Relaxed structures from a DFT study of Si on Ta's site at the 1/2⟨111⟩ edge dislocation in Ta (Im-3m)

They can include metastable forms and reference structures, such as a clean host or a free molecule. Learned potentials proposed many of the starting structures, and made any amorphous part.

The defect in the dipole's cell (SiTa413), relaxed in PBEsol with the first 232 atoms held:
414
Lattice="32.7401 0 0 0.522 27.8847 -2.6796 0 0 8.0389" pbc="T T T"
Ta 11.855 17.828 -1.352
Ta 14.636 17.769 -1.359
Ta 6.124 22.392 -1.351
Ta 14.77 22.425 -1.352
Ta 9.01 22.459 -1.354
Ta 11.891 22.471 -1.352
Ta 20.839 26.683 -1.354
Ta 3.021 26.77 -1.357
Ta 6.016 26.922 -1.368
Ta 8.977 27.024 -1.365
Ta 6.289 17.736 -1.341
Ta 9.064 17.816 -1.35
Ta 17.841 26.846 -1.341
Ta 11.919 27.045 -1.347
Ta 14.866 26.98 -1.337
Ta 6.184 5.792 -0.051
Ta 9.29 5.956 -0.074
Ta 5.526 10.532 -0.064
Ta 8.22 10.731 -0.057
Ta 27.271 0.84 -0.009
Ta 24.329 0.877 -0.025
Ta 30.217 0.892 0.003
Ta 0.45 1.016 0.001
Ta 21.366 0.99 -0.026
Ta 18.372 1.148 -0.014
Ta 3.452 1.175 -0.011
Ta 6.456 1.334 -0.024
Ta 15.372 1.312 -0.002
Ta 9.433 1.44 -0.022
Ta 12.394 1.43 0
Ta 24.4 5.441 -0.013
Ta 27.278 5.415 -0.011
Ta 30.16 5.448 -0.01
Ta 0.31 5.53 -0.017
Ta 21.514 5.519 -0.007
Ta 3.221 5.647 -0.031
Ta 18.609 5.633 0.006
Ta 15.654 5.775 0.022
Ta 16.301 10.52 0.037
Ta 13.612 10.721 0.035
Ta 10.917 10.816 -0.008
Ta 8.166 15.443 -0.017
Ta 13.68 15.44 -0.005
Ta 10.923 15.487 -0.01
Ta 8.097 20.133 -0.005
Ta 13.757 20.134 -0.019
Ta 10.927 20.164 -0.012
Ta 5.075 24.625 -0.025
Ta 16.786 24.638 0.001
Ta 8.014 24.724 -0.022
Ta 13.852 24.733 -0.004
Ta 10.933 24.766 -0.014
Ta 12.561 5.95 0.053
Ta 7.46 8.271 1.176
Ta 10.058 8.4 1.231
Ta 26.304 3.124 1.326
Ta 29.222 3.143 1.336
Ta 23.382 3.18 1.318
Ta 32.152 3.226 1.341
Ta 20.44 3.291 1.316
Ta 2.375 3.358 1.334
Ta 17.459 3.445 1.331
Ta 5.379 3.523 1.317
Ta 14.437 3.62 1.349
Ta 8.407 3.675 1.308
Ta 11.422 3.705 1.332
Ta 2.052 7.918 1.29
Ta 4.8 8.064 1.252
Ta 7.261 13.045 1.297
Ta 10 13.134 1.318
Ta 15.557 17.735 1.316
Ta 7.211 17.77 1.335
Ta 9.994 17.827 1.328
Ta 12.784 17.816 1.326
Ta 7.087 22.419 1.327
Ta 15.732 22.398 1.326
Ta 9.971 22.469 1.326
Ta 12.85 22.462 1.329
Ta 1.018 26.662 1.331
Ta 4.022 26.824 1.318
Ta 18.84 26.792 1.334
Ta 15.854 26.941 1.343
Ta 7.006 26.964 1.311
Ta 9.959 27.041 1.319
Ta 12.899 27.032 1.338
Ta 17.931 8 1.388
Ta 15.235 8.176 1.435
Ta 15.479 12.982 1.357
Ta 12.756 13.113 1.352
Ta 12.629 8.385 1.503
Ta 4.202 5.692 2.644
Ta 7.202 5.856 2.614
Ta 10.363 5.958 2.646
Ta 6.424 10.602 2.617
Ta 9.121 10.777 2.63
Ta 28.251 0.848 2.677
Ta 22.357 0.944 2.652
Ta 25.311 0.855 2.658
Ta 31.204 0.927 2.684
Ta 1.449 1.067 2.677
Ta 19.371 1.094 2.661
Ta 4.454 1.229 2.664
Ta 16.371 1.258 2.674
Ta 7.45 1.376 2.654
Ta 13.385 1.398 2.68
Ta 10.42 1.453 2.664
Ta 25.359 5.426 2.667
Ta 28.238 5.42 2.67
Ta 22.477 5.488 2.669
Ta 31.122 5.47 2.668
Ta 1.277 5.566 2.659
Ta 19.581 5.592 2.681
Ta 16.645 5.724 2.694
Ta 13.601 5.907 2.734
Ta 17.199 10.456 2.713
Ta 14.51 10.66 2.716
Ta 11.815 10.803 2.696
Ta 6.336 15.366 2.664
Ta 14.595 15.405 2.675
Ta 9.084 15.467 2.664
Ta 11.843 15.481 2.672
Ta 6.216 20.083 2.682
Ta 9.04 20.15 2.671
Ta 14.699 20.112 2.657
Ta 11.871 20.161 2.666
Ta 3.096 24.533 2.661
Ta 17.771 24.595 2.679
Ta 6.058 24.664 2.655
Ta 8.988 24.746 2.66
Ta 14.828 24.707 2.678
Ta 11.906 24.763 2.67
Ta 8.321 8.349 3.827
Ta 5.696 8.124 3.917
Ta 27.276 3.122 4.009
Ta 21.424 3.248 3.995
Ta 24.357 3.154 4
Ta 30.196 3.165 4.017
Ta 0.395 3.265 4.02
Ta 3.371 3.411 4.008
Ta 18.457 3.39 4.005
Ta 6.389 3.582 3.99
Ta 15.448 3.561 4.022
Ta 9.412 3.696 3.997
Ta 12.428 3.689 4.02
Ta 2.975 7.963 3.957
Ta 10.906 8.393 4.021
Ta 5.456 12.93 3.983
Ta 16.379 12.921 4.033
Ta 8.17 13.087 3.979
Ta 10.92 13.139 4.009
Ta 13.668 13.081 4.038
Ta 8.136 17.797 4.011
Ta 10.925 17.831 4.008
Ta 13.711 17.797 4.004
Ta 5.159 22.36 4.012
Ta 8.049 22.442 4.005
Ta 13.809 22.446 4.009
Ta 16.695 22.367 4.003
Ta 10.931 22.473 4.006
Ta 2.019 26.716 4.007
Ta 19.839 26.737 4.01
Ta 5.021 26.875 3.994
Ta 16.845 26.896 4.022
Ta 7.993 26.998 3.992
Ta 10.939 27.048 4.005
Ta 13.882 27.01 4.021
Ta 18.849 7.953 4.055
Ta 16.126 8.109 4.093
Ta 13.497 8.335 4.184
Ta 26.291 0.843 5.343
Ta 23.344 0.906 5.332
Ta 20.37 1.039 5.337
Ta 17.372 1.202 5.349
Ta 5.456 1.284 5.339
Ta 8.444 1.413 5.335
Ta 26.318 5.417 5.347
Ta 29.198 5.43 5.35
Ta 23.439 5.462 5.347
Ta 32.085 5.498 5.346
Ta 2.246 5.605 5.333
Ta 5.189 5.74 5.317
Ta 8.249 5.922 5.276
Ta 4.627 10.466 5.299
Ta 7.32 10.672 5.3
Ta 10.018 10.806 5.327
Ta 7.25 15.409 5.342
Ta 10.004 15.482 5.346
Ta 12.814 20.15 5.343
Ta 15.638 20.085 5.333
Ta 9.983 20.16 5.349
Ta 4.088 24.581 5.337
Ta 7.038 24.697 5.336
Ta 9.961 24.76 5.342
Ta 29.233 0.866 5.36
Ta 32.195 0.968 5.363
Ta 2.45 1.121 5.352
Ta 11.407 1.449 5.353
Ta 14.378 1.357 5.36
Ta 20.549 5.554 5.356
Ta 17.63 5.677 5.368
Ta 14.644 5.837 5.394
Ta 11.507 5.959 5.377
Ta 15.404 10.589 5.397
Ta 12.712 10.77 5.39
Ta 15.508 15.362 5.352
Ta 12.762 15.465 5.354
Ta 7.156 20.11 5.358
Ta 18.76 24.547 5.355
Ta 15.805 24.675 5.359
Ta 12.879 24.753 5.352
Ta 9.189 8.391 6.52
Ta 3.892 8.011 6.624
Ta 6.586 8.191 6.572
Ta 25.331 3.135 6.682
Ta 28.249 3.129 6.692
Ta 22.405 3.211 6.675
Ta 31.172 3.193 6.699
Ta 1.382 3.31 6.697
Ta 19.451 3.338 6.679
Ta 4.373 3.466 6.682
Ta 16.456 3.501 6.696
Ta 7.401 3.637 6.664
Ta 10.419 3.708 6.684
Ta 13.432 3.663 6.708
Ta 19.771 7.909 6.722
Ta 6.357 12.991 6.659
Ta 14.575 13.037 6.719
Ta 9.083 13.117 6.666
Ta 11.839 13.132 6.7
Ta 17.023 8.051 6.76
Ta 14.357 8.252 6.83
Ta 11.758 8.401 6.805
Ta 25.519 17.105 -1.446
Ta 22.83 17.303 -1.423
Ta 20.122 17.489 -1.396
Ta 17.394 17.65 -1.375
Ta 26.693 21.889 -1.387
Ta 23.559 22.052 -1.405
Ta 20.579 22.204 -1.379
Ta 17.661 22.331 -1.361
Ta 26.804 26.431 -1.359
Ta 23.837 26.527 -1.365
Ta 28.188 17.09 -1.323
Ta 30.873 17.242 -1.297
Ta 0.828 17.427 -1.296
Ta 3.54 17.598 -1.32
Ta 29.983 21.989 -1.271
Ta 33.022 22.153 -1.316
Ta 3.222 22.284 -1.336
Ta 29.762 26.476 -1.338
Ta 32.755 26.609 -1.342
Ta 24.725 19.55 -0.224
Ta 22.091 19.778 -0.109
Ta 19.364 19.929 -0.065
Ta 24.494 10.092 -0.009
Ta 27.282 10.055 -0.012
Ta 30.071 10.094 -0.015
Ta 21.73 10.195 0.002
Ta 32.836 10.201 -0.026
Ta 2.825 10.348 -0.047
Ta 19 10.34 0.02
Ta 27.286 14.74 -0.012
Ta 24.558 14.822 -0.039
Ta 30.016 14.821 0.015
Ta 21.843 14.971 -0.041
Ta 32.731 14.971 0.017
Ta 2.699 15.148 0.004
Ta 19.137 15.147 -0.028
Ta 5.422 15.317 -0.012
Ta 16.42 15.313 -0.011
Ta 27.294 19.469 -0.015
Ta 2.485 19.923 0.043
Ta 5.276 20.049 0.007
Ta 16.577 20.052 -0.031
Ta 25.789 24.191 -0.029
Ta 28.795 24.186 0.006
Ta 22.767 24.325 -0.028
Ta 31.821 24.312 0.007
Ta 2.1 24.481 -0.011
Ta 19.755 24.495 -0.011
Ta 32.496 19.773 0.088
Ta 29.861 19.546 0.202
Ta 26.335 7.725 1.33
Ta 29.169 7.74 1.322
Ta 23.507 7.777 1.338
Ta 31.994 7.807 1.315
Ta 26.366 12.412 1.331
Ta 29.131 12.4 1.317
Ta 23.609 12.489 1.316
Ta 31.868 12.53 1.334
Ta 20.888 12.634 1.329
Ta 1.847 12.691 1.321
Ta 18.182 12.8 1.343
Ta 4.553 12.87 1.309
Ta 26.388 17.09 1.297
Ta 23.706 17.244 1.275
Ta 21.015 17.429 1.275
Ta 18.305 17.6 1.297
Ta 24.598 21.995 1.251
Ta 21.566 22.163 1.296
Ta 4.192 22.322 1.338
Ta 18.63 22.293 1.313
Ta 27.789 26.429 1.334
Ta 24.831 26.486 1.315
Ta 30.757 26.513 1.343
Ta 21.841 26.628 1.32
Ta 20.699 7.87 1.352
Ta 29.058 17.103 1.42
Ta 31.75 17.3 1.401
Ta 1.721 17.487 1.375
Ta 4.451 17.65 1.351
Ta 27.88 21.889 1.362
Ta 31.025 22.044 1.386
Ta 1.27 22.195 1.358
Ta 25.548 19.548 2.43
Ta 1.011 10.245 2.648
Ta 3.727 10.407 2.625
Ta 22.755 14.919 2.637
Ta 20.037 15.087 2.645
Ta 22.962 19.703 2.558
Ta 20.278 19.886 2.602
Ta 17.508 20.015 2.643
Ta 23.777 24.268 2.649
Ta 25.421 10.072 2.668
Ta 28.213 10.056 2.669
Ta 30.996 10.124 2.663
Ta 22.648 10.157 2.678
Ta 19.905 10.289 2.694
Ta 28.22 14.709 2.66
Ta 25.482 14.803 2.663
Ta 30.931 14.86 2.707
Ta 0.899 15.029 2.691
Ta 3.608 15.209 2.679
Ta 17.325 15.26 2.663
Ta 0.645 19.827 2.748
Ta 3.409 19.97 2.706
Ta 26.795 24.162 2.659
Ta 29.8 24.205 2.693
Ta 20.753 24.441 2.664
Ta 32.833 24.37 2.681
Ta 28.103 19.384 2.831
Ta 30.693 19.635 2.837
Ta 24.637 17.191 3.931
Ta 27.281 7.722 4.007
Ta 0.189 7.843 3.989
Ta 21.633 7.836 4.024
Ta 24.449 7.754 4.015
Ta 30.112 7.757 4
Ta 27.283 12.383 4.006
Ta 24.532 12.458 3.997
Ta 30.035 12.459 4.017
Ta 21.797 12.583 4.002
Ta 32.772 12.586 4.012
Ta 19.083 12.744 4.018
Ta 2.75 12.75 3.996
Si 27.288 16.86 4.007
Ta 21.913 17.364 3.954
Ta 2.629 17.545 4.046
Ta 19.216 17.547 3.971
Ta 5.366 17.694 4.024
Ta 16.48 17.694 3.991
Ta 25.675 21.909 3.957
Ta 22.555 22.112 3.969
Ta 2.251 22.242 4.03
Ta 19.599 22.251 3.987
Ta 25.819 26.449 3.994
Ta 28.774 26.442 4.02
Ta 22.843 26.572 3.995
Ta 31.752 26.556 4.021
Ta 29.939 17.191 4.084
Ta 32.668 17.361 4.065
Ta 28.903 21.906 4.059
Ta 32.03 22.103 4.051
Ta 26.484 19.383 5.18
Ta 23.894 19.64 5.182
Ta 26.351 10.055 5.346
Ta 29.144 10.074 5.346
Ta 31.919 10.162 5.336
Ta 1.92 10.296 5.319
Ta 23.642 14.861 5.308
Ta 20.935 15.028 5.323
Ta 18.229 15.206 5.336
Ta 21.202 19.833 5.27
Ta 18.442 19.975 5.311
Ta 24.786 24.214 5.324
Ta 21.758 24.385 5.338
Ta 23.57 10.121 5.351
Ta 20.815 10.239 5.366
Ta 18.098 10.397 5.387
Ta 26.353 14.708 5.354
Ta 29.089 14.803 5.351
Ta 31.818 14.918 5.377
Ta 1.798 15.088 5.369
Ta 4.515 15.264 5.353
Ta 1.569 19.881 5.415
Ta 4.344 20.012 5.373
Ta 27.789 24.16 5.357
Ta 30.809 24.258 5.369
Ta 1.099 24.426 5.354
Ta 31.625 19.697 5.461
Ta 29.037 19.548 5.585
Ta 25.392 7.737 6.692
Ta 28.226 7.727 6.684
Ta 22.568 7.802 6.7
Ta 31.054 7.781 6.676
Ta 1.124 7.878 6.661
Ta 25.436 12.399 6.695
Ta 28.201 12.413 6.682
Ta 22.7 12.528 6.679
Ta 30.958 12.49 6.698
Ta 0.943 12.638 6.684
Ta 19.986 12.686 6.693
Ta 3.652 12.807 6.672
Ta 17.282 12.861 6.707

The defect in the dipole's cell (SiTa413), relaxed in PBEsol with the first 232 atoms held:
414
Lattice="32.7401 0 0 0.522 27.8847 -2.6796 0 0 8.0389" pbc="T T T"
Ta 25.494 17.116 -1.394
Ta 26.711 21.93 -1.378
Ta 26.803 26.438 -1.357
Ta 23.833 26.528 -1.364
Ta 3.021 26.77 -1.357
Ta 28.187 17.083 -1.33
Ta 30.885 17.22 -1.304
Ta 0.838 17.426 -1.303
Ta 29.965 21.97 -1.281
Ta 33.022 22.151 -1.322
Ta 29.767 26.477 -1.339
Ta 32.755 26.607 -1.344
Ta 24.707 19.549 -0.19
Ta 6.184 5.792 -0.051
Ta 9.29 5.956 -0.074
Ta 5.526 10.532 -0.064
Ta 27.271 0.84 -0.009
Ta 24.329 0.877 -0.025
Ta 30.217 0.892 0.003
Ta 0.45 1.016 0.001
Ta 21.366 0.99 -0.026
Ta 3.452 1.175 -0.011
Ta 24.4 5.441 -0.013
Ta 27.278 5.415 -0.011
Ta 30.16 5.448 -0.01
Ta 0.31 5.53 -0.017
Ta 21.514 5.519 -0.007
Ta 3.221 5.647 -0.031
Ta 18.609 5.633 0.006
Ta 15.654 5.775 0.022
Ta 24.496 10.09 -0.008
Ta 27.282 10.057 -0.012
Ta 30.071 10.093 -0.016
Ta 21.73 10.191 0.004
Ta 32.836 10.195 -0.029
Ta 2.827 10.346 -0.049
Ta 18.999 10.337 0.022
Ta 27.287 14.749 -0.013
Ta 24.538 14.805 -0.042
Ta 30.036 14.803 0.017
Ta 32.749 14.962 0.012
Ta 27.296 19.495 -0.019
Ta 25.784 24.198 -0.024
Ta 28.8 24.193 -0.001
Ta 31.823 24.31 0.005
Ta 2.1 24.481 -0.013
Ta 12.561 5.95 0.053
Ta 32.509 19.768 0.077
Ta 29.882 19.544 0.167
Ta 7.46 8.271 1.176
Ta 10.058 8.4 1.231
Ta 26.304 3.124 1.326
Ta 29.222 3.143 1.336
Ta 23.382 3.18 1.318
Ta 32.152 3.226 1.341
Ta 20.44 3.291 1.316
Ta 2.375 3.358 1.334
Ta 17.459 3.445 1.331
Ta 5.379 3.523 1.317
Ta 14.437 3.62 1.349
Ta 8.407 3.675 1.308
Ta 11.422 3.705 1.332
Ta 26.337 7.727 1.329
Ta 29.168 7.74 1.324
Ta 23.509 7.775 1.338
Ta 31.992 7.807 1.313
Ta 2.052 7.918 1.29
Ta 4.8 8.064 1.252
Ta 26.363 12.407 1.323
Ta 29.122 12.422 1.332
Ta 23.611 12.481 1.321
Ta 31.87 12.525 1.331
Ta 1.853 12.686 1.319
Ta 26.391 17.084 1.301
Ta 24.613 21.978 1.26
Ta 27.791 26.436 1.332
Ta 24.826 26.488 1.315
Ta 30.761 26.514 1.341
Ta 1.018 26.662 1.331
Ta 20.7 7.869 1.353
Ta 17.931 8 1.388
Ta 15.235 8.176 1.435
Ta 29.084 17.113 1.366
Ta 31.781 17.29 1.379
Ta 1.737 17.488 1.371
Ta 27.856 21.93 1.352
Ta 31.011 22.037 1.38
Ta 1.268 22.199 1.351
Ta 12.629 8.385 1.503
Ta 25.575 19.501 2.494
Ta 4.202 5.692 2.644
Ta 7.202 5.856 2.614
Ta 10.363 5.958 2.646
Ta 1.011 10.242 2.645
Ta 3.728 10.404 2.624
Ta 6.424 10.602 2.617
Ta 25.45 14.774 2.645
Ta 23.775 24.265 2.647
Ta 28.251 0.848 2.677
Ta 22.357 0.944 2.652
Ta 25.311 0.855 2.658
Ta 31.204 0.927 2.684
Ta 1.449 1.067 2.677
Ta 4.454 1.229 2.664
Ta 25.359 5.426 2.667
Ta 28.238 5.42 2.67
Ta 22.477 5.488 2.669
Ta 31.122 5.47 2.668
Ta 1.277 5.566 2.659
Ta 19.581 5.592 2.681
Ta 16.645 5.724 2.694
Ta 13.601 5.907 2.734
Ta 25.423 10.071 2.669
Ta 28.213 10.061 2.667
Ta 30.996 10.12 2.661
Ta 22.649 10.151 2.679
Ta 19.905 10.285 2.695
Ta 28.207 14.755 2.678
Ta 30.944 14.846 2.698
Ta 0.909 15.026 2.688
Ta 0.666 19.828 2.743
Ta 26.79 24.183 2.664
Ta 29.805 24.215 2.688
Ta 32.833 24.369 2.678
Ta 28.145 19.488 2.77
Ta 30.743 19.623 2.818
Ta 8.321 8.349 3.827
Ta 5.696 8.124 3.917
Ta 25.653 21.937 3.944
Ta 27.276 3.122 4.009
Ta 21.424 3.248 3.995
Ta 24.357 3.154 4
Ta 30.196 3.165 4.017
Ta 0.395 3.265 4.02
Ta 3.371 3.411 4.008
Ta 18.457 3.39 4.005
Ta 6.389 3.582 3.99
Ta 15.448 3.561 4.022
Ta 9.412 3.696 3.997
Ta 12.428 3.689 4.02
Ta 27.281 7.724 4.008
Ta 0.189 7.84 3.988
Ta 21.633 7.833 4.026
Ta 24.45 7.754 4.015
Ta 30.111 7.757 4.001
Ta 2.975 7.963 3.957
Ta 10.906 8.393 4.021
Ta 24.526 12.447 4
Ta 27.283 12.402 4.006
Ta 30.04 12.447 4.013
Ta 21.789 12.573 4.006
Ta 32.78 12.575 4.008
Ta 2.755 12.745 3.994
Ta 27.288 17.072 4.005
Ta 24.593 17.164 3.961
Ta 32.027 22.1 4.046
Ta 28.777 26.449 4.018
Ta 25.816 26.456 3.996
Ta 22.84 26.574 3.997
Ta 31.755 26.557 4.019
Ta 2.019 26.716 4.007
Ta 18.849 7.953 4.055
Ta 16.126 8.109 4.093
Ta 29.986 17.161 4.052
Ta 32.679 17.36 4.059
Ta 28.924 21.933 4.071
Ta 13.497 8.335 4.184
Ta 26.445 19.487 5.234
Ta 26.291 0.843 5.343
Ta 23.344 0.906 5.332
Ta 20.37 1.039 5.337
Ta 26.318 5.417 5.347
Ta 29.198 5.43 5.35
Ta 23.439 5.462 5.347
Ta 32.085 5.498 5.346
Ta 2.246 5.605 5.333
Ta 5.189 5.74 5.317
Ta 8.249 5.922 5.276
Ta 26.352 10.06 5.348
Ta 29.143 10.073 5.346
Ta 31.918 10.155 5.336
Ta 1.921 10.292 5.318
Ta 4.627 10.466 5.299
Ta 23.631 14.848 5.316
Ta 26.367 14.756 5.335
Ta 24.78 24.224 5.327
Ta 29.233 0.866 5.36
Ta 32.195 0.968 5.363
Ta 2.45 1.121 5.352
Ta 20.549 5.554 5.356
Ta 17.63 5.677 5.368
Ta 14.644 5.837 5.394
Ta 11.507 5.959 5.377
Ta 23.571 10.117 5.355
Ta 20.815 10.236 5.369
Ta 29.124 14.773 5.369
Ta 31.848 14.901 5.376
Ta 1.809 15.088 5.364
Ta 27.793 24.181 5.35
Ta 30.811 24.254 5.37
Ta 1.099 24.425 5.352
Ta 29.014 19.499 5.517
Ta 31.619 19.701 5.46
Ta 9.189 8.391 6.52
Ta 3.892 8.011 6.624
Ta 6.586 8.191 6.572
Ta 25.331 3.135 6.682
Ta 28.249 3.129 6.692
Ta 22.405 3.211 6.675
Ta 31.172 3.193 6.699
Ta 1.382 3.31 6.697
Ta 19.451 3.338 6.679
Ta 4.373 3.466 6.682
Ta 16.456 3.501 6.696
Ta 7.401 3.637 6.664
Ta 10.419 3.708 6.684
Ta 13.432 3.663 6.708
Ta 25.393 7.737 6.691
Ta 28.225 7.728 6.686
Ta 22.569 7.802 6.701
Ta 31.052 7.78 6.677
Ta 1.123 7.877 6.66
Ta 19.771 7.909 6.722
Ta 25.444 12.422 6.681
Ta 28.203 12.407 6.689
Ta 22.698 12.524 6.682
Ta 30.956 12.482 6.692
Ta 0.948 12.629 6.683
Ta 3.656 12.804 6.67
Ta 17.023 8.051 6.76
Ta 14.357 8.252 6.83
Ta 11.758 8.401 6.805
Ta 22.8 17.295 -1.402
Ta 20.101 17.492 -1.394
Ta 17.376 17.656 -1.378
Ta 11.861 17.846 -1.358
Ta 14.63 17.782 -1.361
Ta 23.567 22.046 -1.4
Ta 20.57 22.208 -1.374
Ta 17.645 22.322 -1.364
Ta 14.757 22.413 -1.352
Ta 9.022 22.45 -1.352
Ta 11.9 22.457 -1.356
Ta 20.837 26.681 -1.353
Ta 6.017 26.92 -1.369
Ta 8.981 27.016 -1.368
Ta 3.546 17.6 -1.321
Ta 6.294 17.737 -1.338
Ta 9.074 17.817 -1.347
Ta 3.226 22.285 -1.336
Ta 6.131 22.389 -1.347
Ta 17.84 26.842 -1.341
Ta 11.92 27.04 -1.348
Ta 14.866 26.974 -1.335
Ta 8.22 10.731 -0.057
Ta 22.077 19.774 -0.099
Ta 19.352 19.931 -0.062
Ta 18.37 1.145 -0.013
Ta 6.458 1.331 -0.025
Ta 15.371 1.309 -0.002
Ta 9.434 1.437 -0.022
Ta 12.394 1.429 0
Ta 16.301 10.521 0.037
Ta 13.612 10.723 0.033
Ta 10.918 10.819 -0.008
Ta 21.823 14.966 -0.038
Ta 2.712 15.147 0.002
Ta 19.123 15.148 -0.027
Ta 5.428 15.319 -0.011
Ta 16.415 15.313 -0.007
Ta 8.169 15.446 -0.018
Ta 10.924 15.486 -0.004
Ta 13.675 15.456 -0.009
Ta 2.494 19.928 0.039
Ta 16.568 20.05 -0.045
Ta 5.287 20.05 0.011
Ta 8.113 20.13 -0.009
Ta 13.748 20.134 -0.027
Ta 10.935 20.16 -0.026
Ta 22.76 24.322 -0.027
Ta 19.752 24.493 -0.007
Ta 5.08 24.623 -0.024
Ta 16.787 24.637 0.008
Ta 8.02 24.719 -0.024
Ta 13.847 24.718 -0.008
Ta 10.934 24.764 -0.009
Ta 20.882 12.627 1.331
Ta 18.176 12.8 1.345
Ta 4.557 12.867 1.307
Ta 7.264 13.047 1.298
Ta 10.002 13.136 1.316
Ta 12.756 13.124 1.35
Ta 23.694 17.224 1.279
Ta 21.001 17.431 1.281
Ta 18.29 17.603 1.298
Ta 15.542 17.747 1.316
Ta 7.221 17.772 1.337
Ta 10.01 17.838 1.329
Ta 12.785 17.827 1.326
Ta 21.559 22.159 1.301
Ta 4.197 22.323 1.338
Ta 18.616 22.29 1.312
Ta 7.099 22.415 1.331
Ta 15.714 22.386 1.328
Ta 9.989 22.455 1.326
Ta 12.85 22.452 1.329
Ta 21.839 26.625 1.322
Ta 4.024 26.823 1.318
Ta 18.838 26.79 1.335
Ta 15.85 26.938 1.346
Ta 7.009 26.962 1.311
Ta 9.962 27.036 1.317
Ta 12.9 27.023 1.339
Ta 15.477 12.984 1.357
Ta 4.459 17.65 1.351
Ta 9.122 10.778 2.63
Ta 22.725 14.903 2.638
Ta 20.023 15.09 2.649
Ta 22.967 19.709 2.558
Ta 20.265 19.886 2.604
Ta 17.489 20.014 2.647
Ta 19.372 1.093 2.662
Ta 16.371 1.256 2.674
Ta 7.45 1.376 2.653
Ta 13.385 1.397 2.68
Ta 10.42 1.45 2.665
Ta 17.199 10.456 2.713
Ta 14.508 10.662 2.715
Ta 11.815 10.805 2.696
Ta 3.615 15.207 2.677
Ta 17.318 15.263 2.666
Ta 6.339 15.368 2.666
Ta 14.594 15.404 2.668
Ta 9.085 15.467 2.66
Ta 11.848 15.498 2.677
Ta 3.418 19.971 2.706
Ta 6.221 20.082 2.685
Ta 9.044 20.146 2.685
Ta 14.689 20.108 2.67
Ta 11.879 20.16 2.668
Ta 20.748 24.438 2.666
Ta 3.1 24.532 2.662
Ta 17.765 24.589 2.683
Ta 6.061 24.662 2.654
Ta 8.987 24.745 2.653
Ta 11.911 24.746 2.675
Ta 14.827 24.707 2.674
Ta 19.078 12.741 4.021
Ta 5.457 12.932 3.983
Ta 16.376 12.925 4.034
Ta 8.172 13.087 3.98
Ta 10.921 13.146 4.009
Ta 13.666 13.089 4.038
Ta 21.903 17.365 3.958
Ta 2.64 17.546 4.045
Ta 19.201 17.55 3.971
Ta 5.377 17.695 4.025
Ta 16.464 17.698 3.989
Ta 8.151 17.801 4.015
Ta 10.933 17.846 4.013
Ta 13.704 17.817 4.011
Ta 22.554 22.109 3.972
Ta 2.251 22.243 4.027
Ta 19.591 22.25 3.988
Ta 5.169 22.36 4.013
Ta 8.066 22.431 4.01
Ta 13.802 22.433 4.015
Ta 16.68 22.358 4.003
Ta 10.948 22.455 4.011
Ta 19.838 26.734 4.011
Ta 5.023 26.873 3.995
Ta 16.842 26.889 4.026
Ta 7.995 26.994 3.993
Ta 10.94 27.041 4.005
Ta 13.881 27.006 4.023
Ta 23.844 19.631 5.202
Ta 5.457 1.284 5.338
Ta 8.445 1.411 5.334
Ta 7.321 10.673 5.3
Ta 10.02 10.808 5.327
Ta 20.924 15.029 5.325
Ta 18.218 15.209 5.339
Ta 7.257 15.413 5.342
Ta 15.498 15.373 5.35
Ta 10.014 15.494 5.348
Ta 21.178 19.835 5.272
Ta 18.432 19.974 5.311
Ta 15.61 20.082 5.329
Si 12.802 20.15 5.339
Ta 21.752 24.383 5.339
Ta 4.092 24.58 5.338
Ta 7.047 24.69 5.335
Ta 9.973 24.743 5.341
Ta 17.373 1.202 5.35
Ta 11.408 1.448 5.354
Ta 14.378 1.355 5.359
Ta 18.096 10.396 5.388
Ta 15.403 10.591 5.397
Ta 12.712 10.774 5.389
Ta 4.52 15.264 5.352
Ta 12.763 15.479 5.354
Ta 1.576 19.88 5.411
Ta 4.349 20.014 5.377
Ta 7.154 20.108 5.359
Ta 10.002 20.157 5.355
Ta 18.751 24.542 5.358
Ta 12.879 24.739 5.353
Ta 15.793 24.66 5.361
Ta 19.979 12.684 6.694
Ta 17.278 12.858 6.707
Ta 6.358 12.993 6.658
Ta 14.575 13.044 6.717
Ta 9.085 13.122 6.664
Ta 11.84 13.139 6.698
